Relaxed structures from a DFT study of these cases:
- the reaction In* + 3 HCl(g) + PMe3(g) → In vacancy holding 3 H + InCl3(PMe3)(g) at a top In atom (originally bonded to 5 O) on bare bixbyite In2O3(111)
- the reaction InCl3* + PMe3(g) → InCl3(PMe3)* at a top In atom (originally bonded to 5 O) on bare bixbyite In2O3(111)
- the reaction InCl3(PMe3)* + 3 H* (on O) → In vacancy holding 3 H + InCl3(PMe3)(g) at a top In atom (originally bonded to 5 O) on bare bixbyite In2O3(111)
- a top In atom (originally bonded to 5 O) carrying 3 Cl and 1 PMe3 (the surface has 3 H on its O atoms) on bare bixbyite In2O3(111)
- the etch reaction 1/2 In2O3(s) + 3 HCl(g) + PMe3(g) → InCl3(PMe3)(g) + 1.5 H2O(g) of bulk In2O3 (Ia-3)
- a top In atom (originally bonded to 5 O) carrying 3 Cl (the surface has 3 H on its O atoms) on bare bixbyite In2O3(111)

They can include metastable forms and reference structures, such as a clean host or a free molecule. Learned potentials proposed many of the starting structures, and made any amorphous part.

A molecule (C3Cl3H9InP), relaxed in r2SCAN+rVV10:
17
C3Cl3H9InP
In -1.181 1.761 -1.214
Cl 0.588 2.85 -2.321
Cl -2.645 0.522 -2.578
Cl -2.18 2.956 0.551
P 0.068 -0.103 0.067
C 1.002 -1.193 -1.034
C 1.255 0.567 1.257
C -1.058 -1.164 1.007
H 1.725 -0.599 -1.594
H 0.316 -1.658 -1.742
H 1.524 -1.967 -0.469
H 1.772 -0.234 1.788
H 1.982 1.182 0.727
H 0.725 1.198 1.971
H -1.614 -0.551 1.718
H -0.51 -1.94 1.543
H -1.769 -1.625 0.321
